Relaxed structures: P42/mbc PdSe(001) on P63/mmc WSe2(0001)

1 cell of PdSe(001) on 15 of WSe2(0001), with [010] along [7-5-20]; the film is strained by +4.1% and +0.1% in the plane and −2.4% along its normal. The learned potential PET-MAD placed the film on the substrate, for up to three pairs of terminations. DFT then relaxed up to 6 Å on each side of the interface, with the rest of the substrate held and the rest of the film rigid, and the same atoms of each slab alone.

The interface (84 Pd, 204 Se and 60 W atoms), relaxed in r2SCAN+rVV10:
348
Lattice="-3.2993 11.4292 0 -11.5476 -2.8573 0 0 0 61.44" pbc="T T F"
Se -9.892 -1.912 6.601
Se -11.541 0.946 6.601
Se -8.242 0.946 6.601
Se -4.942 0.946 6.601
Se -1.643 0.946 6.601
Se -13.191 3.803 6.601
Se -9.892 3.803 6.601
Se -6.592 3.803 6.601
Se -3.293 3.803 6.601
Se -11.541 6.66 6.601
Se -8.242 6.66 6.601
Se -4.942 6.66 6.601
Se -9.892 9.517 6.601
Se -6.592 9.517 6.601
Se -3.293 9.517 6.601
W -11.544 -0.959 8.265
W -8.245 -0.959 8.265
W -4.945 -0.959 8.265
W -9.894 1.898 8.265
W -6.595 1.898 8.265
W -3.296 1.898 8.265
W -11.544 4.755 8.265
W -8.245 4.755 8.265
W -4.945 4.755 8.265
W -1.646 4.755 8.265
W -13.194 7.613 8.265
W -9.894 7.613 8.265
W -6.595 7.613 8.265
W -3.296 7.613 8.265
W -4.945 10.47 8.265
Se -9.894 -1.912 9.925
Se -11.544 0.945 9.925
Se -8.245 0.945 9.925
Se -4.945 0.945 9.925
Se -1.646 0.945 9.925
Se -13.193 3.802 9.925
Se -9.894 3.802 9.925
Se -6.595 3.802 9.925
Se -3.295 3.802 9.925
Se -11.544 6.66 9.925
Se -8.245 6.66 9.925
Se -4.945 6.66 9.925
Se -9.894 9.517 9.925
Se -6.595 9.517 9.925
Se -3.295 9.517 9.925
Se -11.548 -0.952 13.241
Se -8.248 -0.952 13.241
Se -4.949 -0.952 13.241
Se -9.898 1.905 13.241
Se -6.599 1.905 13.241
Se -3.299 1.905 13.241
Se -11.548 4.762 13.241
Se -8.248 4.762 13.241
Se -4.949 4.762 13.241
Se -1.65 4.762 13.241
Se -13.197 7.619 13.241
Se -9.898 7.619 13.241
Se -6.599 7.619 13.241
Se -3.299 7.619 13.241
Se -4.949 10.477 13.241
W -9.898 -1.905 14.907
W -11.548 0.952 14.907
W -8.248 0.952 14.907
W -4.949 0.952 14.907
W -1.65 0.952 14.907
W -13.197 3.81 14.907
W -9.898 3.81 14.907
W -6.599 3.81 14.907
W -3.299 3.81 14.907
W -11.548 6.667 14.907
W -8.248 6.667 14.907
W -4.949 6.667 14.907
W -9.898 9.524 14.907
W -6.599 9.524 14.907
W -3.299 9.524 14.907
Se -11.548 -0.952 16.573
Se -8.248 -0.952 16.573
Se -4.949 -0.952 16.573
Se -9.898 1.905 16.573
Se -6.599 1.905 16.573
Se -3.299 1.905 16.573
Se -11.548 4.762 16.573
Se -8.248 4.762 16.573
Se -4.949 4.762 16.573
Se -1.65 4.762 16.573
Se -13.197 7.619 16.573
Se -9.898 7.619 16.573
Se -6.599 7.619 16.573
Se -3.299 7.619 16.573
Se -4.949 10.477 16.573
Se -9.898 -1.905 19.783
Se -11.548 0.952 19.783
Se -8.248 0.952 19.783
Se -4.949 0.952 19.783
Se -1.65 0.952 19.783
Se -13.197 3.81 19.783
Se -9.898 3.81 19.783
Se -6.599 3.81 19.783
Se -3.299 3.81 19.783
Se -11.548 6.667 19.783
Se -8.248 6.667 19.783
Se -4.949 6.667 19.783
Se -9.898 9.524 19.783
Se -6.599 9.524 19.783
Se -3.299 9.524 19.783
W -11.548 -0.952 21.449
W -8.248 -0.952 21.449
W -4.949 -0.952 21.449
W -9.898 1.905 21.449
W -6.599 1.905 21.449
W -3.299 1.905 21.449
W -11.548 4.762 21.449
W -8.248 4.762 21.449
W -4.949 4.762 21.449
W -1.65 4.762 21.449
W -13.197 7.619 21.449
W -9.898 7.619 21.449
W -6.599 7.619 21.449
W -3.299 7.619 21.449
W -4.949 10.477 21.449
Se -9.898 -1.905 23.115
Se -11.548 0.952 23.115
Se -8.248 0.952 23.115
Se -4.949 0.952 23.115
Se -1.65 0.952 23.115
Se -13.197 3.81 23.115
Se -9.898 3.81 23.115
Se -6.599 3.81 23.115
Se -3.299 3.81 23.115
Se -11.548 6.667 23.115
Se -8.248 6.667 23.115
Se -4.949 6.667 23.115
Se -9.898 9.524 23.115
Se -6.599 9.524 23.115
Se -3.299 9.524 23.115
Se -5.001 -0.947 26.342
Se -8.295 4.745 26.327
Se -11.609 4.752 26.337
Se -9.956 7.622 26.347
Se -6.636 7.615 26.348
Se -4.996 10.473 26.349
Se -11.596 -0.961 26.365
Se -8.307 -0.955 26.354
Se -9.953 1.889 26.368
Se -6.646 1.894 26.353
Se -3.344 1.899 26.36
Se -1.705 4.748 26.376
Se -4.997 4.751 26.354
Se -13.259 7.617 26.353
Se -3.35 7.604 26.353
W -9.945 -1.913 28.034
W -11.604 0.933 28.04
W -8.288 0.942 28.027
W -4.993 0.949 28.023
W -1.698 0.938 28.028
W -13.249 3.81 28.026
W -9.949 3.821 28.004
W -6.655 3.803 28.015
W -3.363 3.795 28.035
W -11.613 6.649 28.005
W -8.294 6.646 27.985
W -4.993 6.651 28.023
W -9.946 9.54 28.012
W -6.655 9.53 28.008
W -3.357 9.509 28.019
Se -9.949 7.619 29.637
Se -11.599 -0.973 29.704
Se -8.298 -0.954 29.703
Se -4.995 -0.954 29.693
Se -9.941 1.918 29.666
Se -6.64 1.905 29.691
Se -3.343 1.887 29.7
Se -11.593 4.764 29.679
Se -8.303 4.76 29.679
Se -5.016 4.75 29.698
Se -1.719 4.76 29.694
Se -13.253 7.596 29.685
Se -6.67 7.629 29.667
Se -3.352 7.609 29.697
Se -5.002 10.457 29.691
Pd -8.443 7.745 31.657
Pd -10.285 1.975 32.167
Pd -1.494 4.915 32.226
Pd -9.094 -0.636 32.874
Se -2.11 0.199 33.045
Se -4.84 1.747 32.977
Se -8.045 1.896 33.065
Se -11.638 3.914 33.056
Se -13.359 8.531 33.066
Se -11.578 0.112 33.246
Se -3.676 4.893 33.24
Se -9.912 6.562 33.212
Se -6.755 8.483 33.185
Se -6.74 4.967 33.289
Pd -12.407 6.276 33.277
Se -3.266 8.513 33.301
Se -6.773 -1.317 33.389
Pd -4.374 -0.633 33.379
Pd -9.052 4.197 33.444
Pd -2.642 2.603 33.464
Pd -11.697 2.148 34.767
Pd -5.785 3.171 34.758
Pd -4.283 10.26 34.776
Pd -3.427 6.612 34.933
Pd -10.749 -1.538 34.969
Pd -7.591 0.442 34.986
Pd -6.72 6.805 34.951
Pd -9.967 8.222 34.952
Se -11.634 0.289 36.434
Se -6.73 4.831 36.42
Se -3.364 8.557 36.413
Se -6.699 -1.287 36.501
Pd -4.301 -0.655 36.576
Se -1.978 0.174 36.572
Se -4.835 1.766 36.57
Pd -2.503 2.597 36.566
Se -11.615 3.823 36.558
Pd -9.15 4.229 36.562
Pd -12.481 6.166 36.587
Se -10.031 6.529 36.643
Se -8.469 1.87 36.794
Se -3.22 4.971 36.785
Se -6.895 8.409 36.794
Se -13.161 8.532 36.816
Pd -8.222 -1.853 38.331
Pd -0.267 -0.031 38.332
Pd -10.138 0.904 38.332
Pd -6.549 1.94 38.333
Pd -13.047 2.945 38.332
Pd -5.141 5.028 38.332
Pd -8.612 7.536 38.331
Pd -4.971 8.314 38.332
Se -8.492 1.892 39.882
Se -3.207 4.93 39.885
Se -6.906 8.413 39.885
Se -13.169 8.591 39.882
Pd -4.33 -0.647 40.049
Se -1.988 0.14 40.05
Pd -2.484 2.56 40.049
Se -11.612 3.883 40.044
Pd -9.166 4.283 40.043
Pd -12.494 6.198 40.042
Se -10.048 6.6 40.043
Se -4.826 1.774 40.05
Se -6.746 -1.213 40.208
Se -11.614 0.267 40.208
Se -6.762 4.899 40.211
Se -3.349 8.442 40.211
Pd -10.563 -1.363 41.761
Pd -7.8 0.414 41.761
Pd -11.707 2.183 41.761
Pd -5.833 3.192 41.762
Pd -3.379 6.525 41.761
Pd -6.733 6.818 41.76
Pd -9.95 8.301 41.76
Pd -4.276 10.15 41.761
Se -6.744 -1.213 43.315
Se -11.614 0.266 43.314
Se -6.762 4.9 43.311
Se -3.348 8.441 43.312
Pd -4.329 -0.647 43.475
Se -1.987 0.14 43.472
Se -4.825 1.774 43.475
Pd -2.483 2.561 43.475
Se -11.61 3.883 43.48
Pd -9.164 4.285 43.481
Pd -12.492 6.198 43.48
Se -10.048 6.601 43.478
Se -8.491 1.893 43.64
Se -3.206 4.929 43.637
Se -6.906 8.415 43.637
Se -13.17 8.59 43.64
Pd -8.222 -1.853 45.19
Pd -0.267 -0.031 45.191
Pd -10.138 0.904 45.19
Pd -6.549 1.94 45.191
Pd -13.047 2.945 45.19
Pd -5.141 5.028 45.19
Pd -8.612 7.536 45.19
Pd -4.971 8.314 45.19
Se -8.492 1.892 46.74
Se -3.207 4.93 46.743
Se -6.906 8.413 46.743
Se -13.169 8.591 46.74
Pd -4.33 -0.647 46.908
Se -1.988 0.14 46.908
Se -4.826 1.774 46.908
Pd -2.484 2.56 46.907
Se -11.612 3.883 46.902
Pd -9.166 4.283 46.901
Pd -12.494 6.198 46.9
Se -10.048 6.6 46.902
Se -6.746 -1.213 47.066
Se -11.614 0.267 47.066
Se -6.762 4.899 47.069
Se -3.349 8.442 47.069
Pd -10.563 -1.363 48.619
Pd -7.8 0.414 48.619
Pd -11.707 2.183 48.619
Pd -5.833 3.192 48.62
Pd -3.379 6.525 48.619
Pd -6.733 6.818 48.619
Pd -9.95 8.301 48.618
Pd -4.276 10.15 48.619
Se -6.817 4.88 50.112
Se -3.293 8.464 50.114
Se -6.741 -1.206 50.157
Se -11.617 0.259 50.154
Pd -4.34 -0.638 50.326
Pd -2.472 2.548 50.328
Se -11.64 3.88 50.346
Se -10.018 6.604 50.337
Se -1.983 0.124 50.365
Se -4.827 1.79 50.365
Pd -9.185 4.263 50.354
Se -3.219 4.917 50.442
Pd -12.472 6.22 50.358
Se -6.89 8.426 50.441
Se -8.47 1.877 50.525
Se -13.184 8.611 50.527
Pd -5.236 4.932 51.934
Pd -4.876 8.412 51.935
Pd -8.198 -1.837 52.033
Pd -10.155 0.887 52.024
Pd -13.101 2.954 52.036
Pd -8.561 7.524 52.03
Pd -0.286 -0.015 52.138
Pd -6.526 1.933 52.134
Pd -9.16 4.201 53.523
Se -3.343 4.816 53.51
Pd -12.498 6.274 53.516
Se -6.764 8.49 53.515
Pd -4.357 -0.618 53.581
Se -8.54 1.833 53.625
Pd -2.447 2.5 53.564
Se -13.113 8.641 53.627
Se -11.612 3.935 53.777
Se -6.778 4.612 53.81
Se -10.046 6.533 53.761
Se -3.332 8.731 53.808
Se -6.81 -1.031 53.878
Se -11.538 0.047 53.855
Se -1.996 0.14 53.911
Se -4.816 1.749 53.904
Pd -12.72 1.965 54.609
Pd -8.918 8.48 54.619
Pd -6.343 6.666 54.92
Pd -3.647 6.655 54.92

The strained slab of P42/mbc PdSe(001) alone (84 Pd and 84 Se atoms), relaxed in r2SCAN+rVV10:
168
Lattice="-3.2993 11.4292 0 -11.5476 -2.8573 0 0 0 35.84" pbc="T T F"
Pd -8.637 8.44 6.575
Pd -1.38 4.739 6.79
Se -11.55 -0.163 6.94
Pd -10.251 1.837 7.023
Pd -9.079 -0.617 7.301
Se -2.028 0.2 7.313
Se -4.772 1.69 7.255
Se -7.928 2.006 7.298
Se -9.972 6.548 7.269
Se -11.601 3.886 7.415
Se -13.334 8.507 7.36
Se -3.626 4.878 7.529
Se -6.46 8.47 7.525
Se -6.729 -1.244 7.561
Se -6.681 4.988 7.564
Se -3.273 8.447 7.615
Pd -4.23 -0.689 7.698
Pd -9.02 4.246 7.661
Pd -12.442 6.277 7.762
Pd -2.627 2.564 7.869
Pd -5.778 3.131 9.032
Pd -10.932 -1.502 9.143
Pd -10.021 8.238 9.121
Pd -4.344 10.198 9.06
Pd -7.503 0.567 9.226
Pd -11.855 2.342 9.242
Pd -3.428 6.576 9.249
Pd -6.664 6.786 9.252
Se -6.765 -1.292 10.727
Se -11.731 0.324 10.672
Se -6.765 4.79 10.678
Se -3.407 8.534 10.717
Pd -12.532 6.234 10.833
Pd -4.363 -0.69 10.861
Se -2.036 0.139 10.86
Se -4.895 1.729 10.863
Pd -2.564 2.566 10.88
Pd -9.178 4.26 10.855
Se -10.067 6.582 10.854
Se -11.627 3.932 10.978
Se -13.264 8.615 11.048
Se -8.529 1.887 11.073
Se -3.277 4.937 11.08
Se -6.951 8.382 11.086
Pd -8.281 -1.872 12.609
Pd -0.326 -0.05 12.61
Pd -10.197 0.885 12.609
Pd -6.607 1.921 12.611
Pd -13.106 2.926 12.61
Pd -5.199 5.009 12.61
Pd -8.671 7.517 12.609
Pd -5.03 8.295 12.61
Se -8.551 1.873 14.16
Se -3.265 4.911 14.163
Se -6.965 8.394 14.162
Se -13.227 8.572 14.16
Pd -4.389 -0.667 14.327
Se -2.047 0.121 14.327
Se -4.885 1.755 14.328
Pd -2.543 2.541 14.327
Se -11.67 3.864 14.322
Pd -9.224 4.264 14.32
Pd -12.552 6.179 14.319
Se -10.106 6.581 14.321
Se -6.804 -1.232 14.485
Se -11.673 0.248 14.485
Se -6.821 4.88 14.489
Se -3.407 8.423 14.489
Pd -10.621 -1.382 16.038
Pd -7.858 0.395 16.038
Pd -11.766 2.164 16.039
Pd -5.892 3.173 16.04
Pd -3.438 6.506 16.038
Pd -6.791 6.799 16.038
Pd -10.009 8.282 16.038
Pd -4.335 10.131 16.039
Se -6.803 -1.232 17.593
Se -11.673 0.247 17.592
Se -6.821 4.881 17.588
Se -3.407 8.422 17.59
Pd -4.387 -0.666 17.753
Se -2.046 0.121 17.75
Se -4.884 1.755 17.753
Pd -2.542 2.542 17.752
Se -11.669 3.864 17.758
Pd -9.223 4.266 17.759
Pd -12.551 6.179 17.758
Se -10.107 6.582 17.756
Se -8.549 1.874 17.918
Se -3.265 4.91 17.915
Se -6.964 8.396 17.915
Se -13.228 8.571 17.918
Pd -8.281 -1.872 19.468
Pd -0.326 -0.05 19.468
Pd -10.197 0.885 19.468
Pd -6.607 1.921 19.469
Pd -13.106 2.926 19.468
Pd -5.199 5.009 19.468
Pd -8.671 7.517 19.467
Pd -5.03 8.295 19.468
Se -8.551 1.873 21.018
Se -3.265 4.911 21.021
Se -6.965 8.394 21.021
Se -13.227 8.572 21.018
Pd -4.389 -0.667 21.185
Se -2.047 0.121 21.186
Se -4.885 1.755 21.186
Pd -2.543 2.541 21.185
Se -11.67 3.864 21.18
Pd -9.224 4.264 21.179
Pd -12.552 6.179 21.178
Se -10.106 6.581 21.18
Se -6.804 -1.232 21.344
Se -11.673 0.248 21.344
Se -6.821 4.88 21.347
Se -3.407 8.423 21.347
Pd -10.621 -1.382 22.897
Pd -7.858 0.395 22.897
Pd -11.766 2.164 22.897
Pd -5.892 3.173 22.898
Pd -3.438 6.506 22.897
Pd -6.791 6.799 22.896
Pd -10.009 8.282 22.896
Pd -4.335 10.131 22.897
Se -6.8 -1.225 24.435
Se -11.676 0.24 24.432
Se -6.875 4.861 24.39
Se -3.352 8.445 24.392
Pd -4.399 -0.657 24.604
Se -2.042 0.105 24.643
Se -4.886 1.771 24.643
Pd -2.53 2.529 24.606
Se -11.699 3.861 24.623
Pd -9.244 4.244 24.632
Pd -12.53 6.201 24.636
Se -10.076 6.585 24.615
Se -3.277 4.898 24.72
Se -6.949 8.407 24.719
Se -8.528 1.858 24.802
Se -13.243 8.592 24.805
Pd -5.294 4.913 26.212
Pd -4.935 8.392 26.213
Pd -8.257 -1.856 26.311
Pd -10.213 0.868 26.302
Pd -13.16 2.935 26.314
Pd -8.62 7.505 26.308
Pd -0.344 -0.034 26.416
Pd -6.585 1.914 26.412
Pd -2.506 2.481 27.842
Pd -9.219 4.182 27.801
Se -3.401 4.797 27.788
Pd -12.557 6.255 27.794
Se -6.823 8.471 27.792
Pd -4.416 -0.637 27.859
Se -8.598 1.814 27.903
Se -13.172 8.622 27.905
Se -10.105 6.514 28.038
Se -11.597 0.028 28.133
Se -11.671 3.916 28.054
Se -6.836 4.593 28.087
Se -3.391 8.712 28.085
Se -6.869 -1.05 28.156
Se -2.055 0.121 28.189
Se -4.875 1.73 28.182
Pd -12.779 1.946 28.887
Pd -8.977 8.461 28.897
Pd -6.401 6.647 29.198
Pd -3.706 6.636 29.198
